Relaxed structures from a DFT study of Ga on Al's site at the threading mixed (a+c) dislocation in AlN (P63mc)

They can include metastable forms and reference structures, such as a clean host or a free molecule. Learned potentials proposed many of the starting structures, and made any amorphous part.

The defect in the dipole's cell (Al335GaN336), relaxed in r2SCAN:
672
Lattice="18.421 -18.8895 1.8583 18.7425 18.8895 -2.6399 0 0 9.9566" pbc="T T T"
N 22.888 11.659 -1.554
N 16.703 11.744 -1.477
Al 27.483 7.24 -1.412
N 19.825 11.7 -1.434
N 15.294 14.503 -1.375
Al 25.933 9.858 -1.275
N 18.457 14.421 -1.258
N 21.547 14.378 -1.29
Al 24.431 7.211 -1.083
Al 13.498 9.945 -1.145
Al 26.065 4.58 -1.045
Al 15.111 7.205 -0.997
Al 22.87 9.875 -1.006
Al 24.455 12.523 -1.027
N 20.378 17.098 -0.984
N 17.294 17.153 -0.978
Al 18.258 7.215 -0.885
Al 21.364 7.204 -0.912
Al 16.653 9.922 -0.944
Al 19.783 9.897 -0.897
Al 15.136 12.657 -0.939
Al 27.896 2.031 -0.762
Al 16.836 4.515 -0.795
Al 19.958 4.519 -0.767
Al 23.035 4.521 -0.84
Al 18.294 12.602 -0.802
Al 21.399 12.572 -0.831
Al 34.486 0.982 -0.651
Al 31.403 1.251 -0.654
Al 24.85 1.85 -0.667
Al 18.684 1.818 -0.573
Al 21.772 1.819 -0.596
Al 16.943 15.333 -0.612
Al 20.057 15.284 -0.586
Al 29.577 -0.489 -0.51
Al 23.594 -0.88 -0.37
Al 26.665 -0.803 -0.374
N 31.924 4.722 -0.34
Al 18.892 18.009 -0.285
Al 25.462 -3.563 -0.093
Al 9.438 0.45 -0.072
Al 33.426 3.704 -0.103
N 30.387 -4.285 -0.008
N 7.097 4.415 -0.013
Al 28.651 -3.456 0.131
Al 6.547 0.775 0.051
Al 3.489 0.865 0.057
Al 27.195 -6.242 0.2
Al 13.181 -3.684 0.234
N 28.925 4.676 0.319
N 8.839 7.102 0.309
Al 5.431 3.536 0.387
N 10.377 4.27 0.485
N 27.428 7.263 0.469
N 10.41 9.921 0.468
Al 30.358 -6.126 0.557
N 8.714 -4.668 0.627
Al 8.621 3.432 0.603
N 25.892 9.886 0.61
Al 11.768 -6.373 0.706
Ga 30.564 3.929 0.705
Al 7.198 6.208 0.705
N 11.967 7.118 0.66
N 7.168 -7.274 0.785
N 26.042 4.562 0.836
N 24.408 7.214 0.804
N 13.521 9.947 0.772
N 32.63 -1.596 0.899
Al 29.007 6.427 0.887
N 15.126 7.193 0.916
N 22.846 9.891 0.886
N 24.406 12.562 0.861
Al 10.255 -9.019 0.972
Al 10.269 -3.879 0.994
N 13.68 4.411 0.968
Al 10.365 6.125 1.048
N 18.267 7.209 1.019
N 21.362 7.202 0.984
Al 27.466 9.017 1.038
N 16.662 9.926 0.964
N 19.775 9.906 1.003
N 15.154 12.672 0.971
Al 32.224 -3.415 1.093
N 27.943 1.958 1.121
N 16.856 4.495 1.113
N 19.974 4.505 1.134
N 23.041 4.508 1.053
N 18.282 12.621 1.1
N 21.367 12.598 1.066
Al 8.741 -6.416 1.197
N 5.813 -4.575 1.159
N 31.45 1.336 1.244
N 24.875 1.823 1.233
Al 11.939 8.974 1.204
N 34.504 1.029 1.253
N 12.503 1.609 1.332
N 15.609 1.761 1.318
N 18.706 1.799 1.329
N 21.795 1.801 1.305
Al 25.975 6.35 1.306
N 20.008 15.319 1.315
N 16.903 15.357 1.293
N 29.55 -0.532 1.359
Al 27.603 3.743 1.394
Al 13.557 6.258 1.423
Al 24.403 8.988 1.367
Al 13.518 11.785 1.366
N 7.789 -1.97 1.495
N 20.531 -0.909 1.541
N 23.612 -0.901 1.529
N 26.672 -0.838 1.52
Al 12.163 3.438 1.544
Al 22.924 6.307 1.544
Al 15.076 9.023 1.463
Al 22.904 11.654 1.535
N 4.717 -1.837 1.598
N 11.32 -1.333 1.633
N 14.356 -0.997 1.638
N 17.445 -0.92 1.574
Al 34.253 -0.803 1.595
Al 24.609 3.632 1.645
Al 16.714 6.314 1.6
Al 19.837 6.312 1.636
Al 18.219 9.014 1.581
Al 21.328 8.991 1.551
Al 16.689 11.727 1.592
Al 19.823 11.688 1.645
N 18.846 18.05 1.614
N 22.324 -14.388 1.71
N 19.209 -14.338 1.722
Al 7.376 -3.751 1.722
N 22.353 -3.619 1.745
Al 15.323 3.581 1.721
Al 15.258 14.456 1.688
N 19.251 -3.615 1.761
N 25.486 -3.592 1.815
Al 31.312 -0.527 1.759
N 9.412 0.482 1.791
Al 18.452 3.613 1.78
Al 21.548 3.61 1.757
N 33.387 3.776 1.768
Al 18.433 14.393 1.816
Al 21.533 14.357 1.793
Al 18.833 -17.981 1.937
N 16.162 -14.268 1.878
N 20.936 -11.685 1.873
N 24.083 -11.734 1.935
N 22.554 -9.018 1.941
N 20.946 -6.317 1.883
N 24.072 -6.32 1.927
N 16.179 -3.635 1.868
N 6.556 0.816 1.941
Al 23.379 0.917 1.947
Al 26.483 0.996 1.885
Al 29.599 1.4 1.912
N 17.84 -11.643 1.969
N 19.435 -8.99 1.961
N 17.849 -6.307 1.965
Al 4.383 -3.645 1.973
N 28.671 -3.471 2.029
Al 14.13 0.832 2.013
N 3.508 0.895 1.955
Al 17.201 0.896 1.996
Al 20.288 0.905 1.981
Al 33.043 1.99 2.024
N 16.349 -8.975 2.13
N 25.699 -9.024 2.066
N 27.223 -6.258 2.11
N 13.155 -3.76 2.102
Al 17.274 17.118 2.095
Al 20.353 17.071 2.091
Al 20.732 -15.298 2.21
N 14.778 -11.596 2.239
N 14.782 -6.341 2.185
Al 19.024 -1.803 2.216
Al 22.11 -1.801 2.194
Al 25.202 -1.762 2.21
Al 28.296 -1.626 2.213
Al 11.172 0.52 2.178
Al 17.667 -15.26 2.289
Al 15.952 -1.825 2.287
Al 9.485 -1.49 2.332
Al 6.336 -1.02 2.275
Al 3.232 -0.926 2.328
N 5.452 3.571 2.294
Al 19.377 -12.581 2.449
Al 22.477 -12.617 2.425
N 13.27 -8.971 2.446
Al 20.823 -4.506 2.386
Al 23.944 -4.496 2.413
Al 12.902 -1.97 2.396
Al 20.988 -9.901 2.515
Al 19.411 -7.198 2.529
Al 22.513 -7.21 2.503
N 30.408 -6.132 2.48
Al 17.747 -4.505 2.458
N 8.634 3.435 2.493
N 30.416 3.677 2.517
Al 16.323 -12.535 2.635
Al 17.905 -9.877 2.618
Al 24.11 -9.928 2.562
Al 25.654 -7.193 2.612
N 11.716 -6.343 2.585
Al 27.122 -4.409 2.565
Al 8.189 1.591 2.648
N 7.226 6.226 2.614
N 11.728 -11.594 2.664
Al 16.35 -7.2 2.693
Al 14.722 -4.551 2.654
Al 5.107 1.741 2.653
Al 2.024 1.8 2.653
Al 27.25 -9.944 2.759
N 10.144 -3.662 2.765
Al 31.966 4.594 2.804
N 28.959 6.363 2.765
Al 14.847 -9.847 2.876
N 10.205 -8.994 2.853
Al 28.803 -7.116 2.874
N 27.423 8.983 2.921
Al 13.31 -12.458 3.034
Al 13.298 -7.206 3.008
N 32.167 -3.436 2.973
Al 7.1 4.375 3.049
N 10.42 6.125 2.971
N 8.686 -6.362 3.077
Al 11.704 -4.554 3.1
Al 30.428 -4.295 3.077
N 11.974 8.962 3.121
N 25.926 6.315 3.193
Al 11.789 -9.849 3.261
N 27.515 3.671 3.258
N 13.585 6.243 3.333
N 24.368 8.97 3.256
N 13.544 11.793 3.283
Al 10.262 -7.246 3.446
N 12.144 3.448 3.437
Al 29.079 4.619 3.445
N 22.886 6.282 3.439
Al 8.809 7.09 3.37
N 15.093 9.021 3.374
N 21.309 8.984 3.447
N 22.888 11.659 3.425
N 34.217 -0.766 3.488
N 24.548 3.591 3.536
N 16.71 6.3 3.505
N 19.814 6.295 3.536
N 18.217 9.013 3.485
Al 10.382 9.915 3.53
N 16.703 11.745 3.501
N 19.825 11.7 3.545
N 7.277 -3.666 3.589
N 31.29 -0.537 3.632
N 15.302 3.56 3.628
Al 10.423 4.298 3.57
Al 27.484 7.238 3.567
N 15.292 14.508 3.605
Al 8.832 -4.625 3.745
N 18.418 3.587 3.684
N 21.501 3.579 3.656
Al 11.95 7.127 3.72
Al 25.934 9.857 3.704
N 18.456 14.422 3.721
N 21.547 14.379 3.689
N 18.851 -17.949 3.838
N 23.329 0.878 3.848
N 26.43 0.95 3.788
N 29.536 1.324 3.805
Al 13.498 9.945 3.833
Al 7.214 -7.255 3.883
N 4.316 -3.6 3.865
N 14.103 0.798 3.909
N 17.166 0.863 3.895
N 20.244 0.871 3.883
N 33.026 2.048 3.906
Al 26.06 4.582 3.935
Al 24.43 7.212 3.896
Al 32.631 -1.656 3.975
Al 13.657 4.453 4.029
Al 15.111 7.205 3.982
Al 16.652 9.923 4.035
Al 22.87 9.875 3.973
Al 24.455 12.523 3.952
Al 15.135 12.659 4.039
N 20.378 17.099 3.994
N 17.293 17.156 4
N 20.748 -15.27 4.112
N 18.983 -1.837 4.115
N 22.071 -1.834 4.095
N 25.168 -1.801 4.112
N 28.255 -1.687 4.109
N 11.154 0.551 4.053
Al 23.033 4.521 4.139
Al 18.258 7.216 4.094
Al 21.364 7.204 4.066
Al 19.782 9.898 4.082
Al 21.399 12.572 4.148
N 17.668 -15.228 4.184
N 15.911 -1.865 4.183
N 9.427 -1.385 4.235
N 6.278 -0.967 4.178
N 3.178 -0.88 4.228
Al 27.892 2.026 4.21
Al 16.835 4.515 4.184
Al 19.957 4.519 4.212
Al 18.294 12.603 4.176
N 19.374 -12.561 4.345
N 22.488 -12.594 4.328
Al 5.826 -4.597 4.257
N 20.793 -4.529 4.286
N 23.928 -4.519 4.32
N 12.882 -2.024 4.275
Al 34.485 0.98 4.328
Al 31.403 1.244 4.299
Al 24.848 1.85 4.311
N 20.982 -9.893 4.415
N 19.386 -7.207 4.425
N 22.504 -7.217 4.407
N 17.704 -4.534 4.352
Al 12.504 1.674 4.402
Al 15.593 1.791 4.393
Al 18.684 1.818 4.405
Al 21.771 1.818 4.383
Al 16.943 15.336 4.366
Al 20.057 15.285 4.392
N 16.302 -12.514 4.522
N 17.882 -9.871 4.51
N 24.12 -9.923 4.47
N 25.663 -7.205 4.525
N 14.661 -4.587 4.539
N 27.12 -4.444 4.481
Al 29.573 -0.49 4.467
N 8.138 1.653 4.54
Al 17.368 -17.041 4.565
N 16.306 -7.216 4.583
Al 7.736 -2.044 4.593
Al 20.51 -0.891 4.618
Al 23.593 -0.88 4.608
Al 26.662 -0.803 4.605
N 1.979 1.843 4.553
N 5.065 1.788 4.552
N 27.277 -9.954 4.676
Al 4.686 -1.869 4.676
Al 11.29 -1.214 4.728
Al 14.342 -0.955 4.713
Al 17.428 -0.896 4.651
N 31.866 4.669 4.67
Al 18.892 18.01 4.694
Al 19.245 -14.372 4.805
Al 22.345 -14.417 4.784
N 14.803 -9.863 4.763
N 28.834 -7.135 4.792
Al 19.238 -3.598 4.84
Al 22.333 -3.6 4.819
N 13.251 -12.509 4.911
N 13.241 -7.236 4.893
Al 25.462 -3.564 4.885
Al 9.438 0.45 4.906
Al 33.413 3.7 4.879
Al 16.211 -14.313 4.969
Al 20.949 -11.698 4.951
Al 24.078 -11.747 5.003
Al 19.445 -8.989 5.043
Al 22.548 -9.016 5.015
Al 17.853 -6.296 5.049
Al 20.938 -6.304 4.961
Al 24.054 -6.304 5
N 11.62 -4.634 4.969
N 30.386 -4.284 4.97
Al 16.178 -3.609 4.953
Al 6.547 0.776 5.03
Al 3.489 0.866 5.035
N 7.096 4.415 4.965
Al 17.872 -11.66 5.056
N 11.742 -9.879 5.143
Al 25.679 -9.024 5.133
Al 28.65 -3.457 5.108
Al 16.373 -8.979 5.219
Al 27.194 -6.243 5.178
Al 13.18 -3.684 5.213
Al 14.826 -11.633 5.336
N 10.205 -7.279 5.326
Al 14.802 -6.322 5.279
N 28.979 4.64 5.305
N 8.839 7.102 5.287
Al 5.43 3.536 5.365
N 27.437 7.251 5.446
N 10.41 9.921 5.447
Al 13.313 -8.985 5.54
Al 30.358 -6.125 5.536
N 10.377 4.27 5.463
N 8.714 -4.668 5.606
Al 8.62 3.433 5.582
N 11.967 7.118 5.638
N 25.895 9.882 5.588
Al 11.768 -6.374 5.684
Al 30.546 3.858 5.708
Al 7.198 6.208 5.683
N 13.521 9.947 5.75
Al 11.788 -11.626 5.762
N 7.168 -7.275 5.764
N 26.049 4.56 5.814
N 24.411 7.212 5.782
N 24.407 12.561 5.839
N 32.631 -1.585 5.882
N 13.68 4.41 5.946
Al 29.016 6.4 5.861
N 15.126 7.193 5.894
N 16.662 9.926 5.942
N 22.847 9.89 5.865
N 15.154 12.673 5.949
Al 10.256 -9.021 5.951
Al 10.27 -3.879 5.973
N 23.044 4.508 6.031
Al 10.365 6.125 6.027
N 18.268 7.209 5.997
N 21.363 7.202 5.962
Al 27.469 9.008 6.015
N 19.776 9.906 5.981
N 21.367 12.597 6.044
N 5.813 -4.575 6.138
Al 32.223 -3.408 6.075
N 27.941 1.951 6.094
N 16.856 4.495 6.091
N 19.975 4.505 6.112
N 18.282 12.621 6.079
Al 8.741 -6.416 6.176
N 34.492 1.034 6.235
N 31.418 1.394 6.198
N 24.875 1.823 6.211
Al 11.939 8.974 6.182
N 29.554 -0.531 6.338
N 12.503 1.609 6.31
N 15.609 1.761 6.297
N 18.706 1.799 6.308
N 21.795 1.801 6.284
Al 25.979 6.348 6.286
Al 24.405 8.987 6.346
Al 13.518 11.786 6.344
N 20.009 15.319 6.293
N 16.904 15.359 6.271
Al 27.616 3.741 6.365
Al 13.557 6.258 6.401
Al 15.076 9.023 6.441
N 17.322 -16.997 6.464
N 7.789 -1.97 6.473
N 20.531 -0.909 6.519
N 23.613 -0.901 6.508
N 26.673 -0.837 6.499
Al 12.163 3.438 6.523
Al 22.926 6.306 6.522
Al 21.329 8.991 6.529
Al 22.905 11.654 6.513
N 4.717 -1.837 6.576
N 11.32 -1.333 6.611
N 14.356 -0.998 6.616
N 17.444 -0.921 6.552
Al 34.255 -0.8 6.578
Al 24.613 3.632 6.623
Al 16.714 6.314 6.578
Al 19.838 6.312 6.614
Al 18.219 9.014 6.56
Al 16.689 11.727 6.571
Al 19.823 11.688 6.623
N 18.847 18.05 6.592
N 22.323 -14.388 6.688
N 19.205 -14.339 6.701
Al 7.376 -3.751 6.701
N 19.251 -3.616 6.74
N 22.353 -3.619 6.724
Al 31.317 -0.508 6.73
Al 15.324 3.581 6.7
Al 21.55 3.61 6.735
N 33.392 3.785 6.747
Al 15.258 14.457 6.666
N 16.179 -3.636 6.846
N 25.486 -3.592 6.793
N 9.412 0.482 6.769
Al 18.452 3.613 6.758
Al 18.434 14.393 6.794
Al 21.533 14.356 6.772
Al 18.833 -17.981 6.916
N 16.15 -14.271 6.856
N 20.934 -11.686 6.851
N 24.083 -11.735 6.913
N 17.836 -11.645 6.948
N 19.434 -8.991 6.94
N 22.554 -9.018 6.919
N 17.847 -6.309 6.943
N 20.945 -6.317 6.862
N 24.072 -6.32 6.905
N 6.556 0.815 6.92
N 3.507 0.895 6.934
Al 23.379 0.917 6.925
Al 26.479 0.996 6.866
Al 29.574 1.373 6.896
N 25.699 -9.025 7.044
Al 4.383 -3.646 6.951
N 28.671 -3.472 7.006
Al 14.13 0.832 6.991
Al 17.201 0.896 6.974
Al 20.287 0.905 6.96
Al 33.033 2.004 7.008
N 16.345 -8.98 7.108
N 27.223 -6.258 7.088
N 13.155 -3.76 7.08
Al 17.275 17.118 7.076
Al 20.353 17.071 7.07
Al 20.73 -15.298 7.188
N 14.768 -11.609 7.219
N 14.781 -6.342 7.164
Al 19.024 -1.803 7.194
Al 22.11 -1.801 7.172
Al 25.202 -1.762 7.188
Al 28.296 -1.628 7.192
Al 11.172 0.52 7.156
Al 17.661 -15.26 7.266
Al 15.952 -1.826 7.265
Al 9.485 -1.49 7.31
Al 6.336 -1.02 7.253
Al 3.232 -0.926 7.306
N 5.452 3.571 7.272
Al 19.375 -12.581 7.427
Al 22.476 -12.617 7.404
N 13.268 -8.974 7.424
Al 17.746 -4.506 7.436
Al 20.822 -4.507 7.364
Al 23.944 -4.496 7.391
Al 12.901 -1.97 7.374
Al 20.987 -9.902 7.493
Al 24.109 -9.928 7.54
Al 19.41 -7.199 7.507
Al 22.513 -7.21 7.481
N 30.408 -6.132 7.458
Al 27.122 -4.41 7.543
N 8.634 3.435 7.471
N 30.419 3.727 7.482
Al 16.319 -12.537 7.614
N 11.725 -11.599 7.639
Al 17.904 -9.879 7.596
Al 25.653 -7.193 7.59
N 11.716 -6.344 7.563
Al 14.722 -4.552 7.633
Al 8.189 1.591 7.627
Al 5.106 1.741 7.631
Al 2.023 1.801 7.631
N 7.226 6.226 7.592
Al 27.25 -9.944 7.737
Al 16.348 -7.203 7.671
N 10.144 -3.663 7.744
N 28.957 6.37 7.74
N 10.206 -8.997 7.832
Al 31.969 4.621 7.762
Al 14.842 -9.855 7.854
Al 28.803 -7.116 7.852
N 10.42 6.125 7.949
N 27.422 8.985 7.898
Al 13.295 -12.485 8.006
Al 13.298 -7.209 7.987
N 32.166 -3.433 7.953
Al 7.1 4.375 8.027
N 8.687 -6.364 8.055
Al 11.704 -4.555 8.079
Al 30.428 -4.296 8.056
N 11.974 8.962 8.099
Al 11.789 -9.855 8.241
N 27.519 3.668 8.229
N 25.927 6.314 8.172
N 24.368 8.97 8.235
N 13.585 6.243 8.312
Al 8.809 7.09 8.348
N 13.544 11.792 8.261
Al 10.262 -7.249 8.425
N 12.144 3.448 8.415
Al 29.079 4.625 8.413
N 22.886 6.282 8.417
N 15.093 9.02 8.352
N 21.31 8.984 8.425
N 34.22 -0.764 8.469
N 24.55 3.591 8.514
Al 10.423 4.298 8.548
N 16.71 6.3 8.484
N 19.814 6.295 8.514
N 18.218 9.012 8.463
Al 10.383 9.915 8.508
N 7.278 -3.667 8.567
N 31.297 -0.521 8.6
N 15.302 3.56 8.606
N 21.502 3.579 8.634
Al 8.832 -4.626 8.723
N 18.418 3.587 8.662
Al 11.95 7.127 8.698
N 18.848 -17.949 8.817
N 4.317 -3.601 8.843
N 23.33 0.878 8.827
N 26.433 0.952 8.768
N 29.537 1.326 8.786
Al 7.216 -7.258 8.861
N 14.103 0.798 8.887
N 17.166 0.863 8.874
N 20.244 0.871 8.861
N 33.023 2.054 8.89
Al 32.628 -1.652 8.951
N 11.154 0.551 9.031
Al 13.657 4.453 9.007
N 20.748 -15.27 9.09
N 18.984 -1.836 9.093
N 22.072 -1.834 9.074
N 25.17 -1.801 9.09
N 28.258 -1.686 9.085
N 17.669 -15.226 9.161
Al 5.826 -4.598 9.235
N 15.911 -1.864 9.161
N 9.427 -1.385 9.213
N 6.279 -0.967 9.156
N 3.178 -0.881 9.206
N 19.375 -12.56 9.323
N 22.489 -12.594 9.306
N 17.705 -4.533 9.33
N 20.793 -4.529 9.264
N 23.928 -4.518 9.299
N 12.882 -2.024 9.253
N 20.982 -9.893 9.393
N 24.12 -9.923 9.448
N 19.386 -7.207 9.403
N 22.505 -7.217 9.385
Al 12.504 1.674 9.38
Al 15.593 1.791 9.371
Al 17.364 -17.038 9.544
N 16.305 -12.51 9.5
N 17.883 -9.87 9.488
N 25.663 -7.205 9.503
N 14.661 -4.587 9.517
N 27.121 -4.443 9.46
N 8.138 1.653 9.518
N 1.979 1.843 9.531
N 5.065 1.788 9.53
N 16.307 -7.213 9.56
Al 7.737 -2.045 9.572
Al 17.428 -0.896 9.63
Al 20.511 -0.891 9.596
N 27.277 -9.954 9.654
N 14.806 -9.855 9.739
Al 4.687 -1.869 9.654
Al 11.291 -1.214 9.706
Al 14.342 -0.955 9.692
Al 19.246 -14.372 9.783
Al 22.345 -14.417 9.762
N 28.835 -7.135 9.77
Al 19.238 -3.597 9.818
Al 22.333 -3.6 9.797
Al 16.217 -14.309 9.949
N 13.256 -12.488 9.88
Al 20.95 -11.698 9.93
N 13.242 -7.234 9.871
Al 20.938 -6.304 9.939
N 11.621 -4.633 9.948
Al 16.178 -3.609 9.931
Al 17.874 -11.657 10.034
Al 24.078 -11.747 9.982
Al 19.446 -8.988 10.021
Al 22.549 -9.015 9.994
Al 17.854 -6.294 10.026
Al 24.054 -6.304 9.978
N 11.742 -9.875 10.122
Al 25.679 -9.024 10.111
Al 16.375 -8.975 10.197
Al 14.829 -11.624 10.31
N 10.204 -7.278 10.304
Al 14.803 -6.321 10.257
Al 13.314 -8.983 10.518
Al 11.788 -11.623 10.738
N 17.323 -16.995 11.441
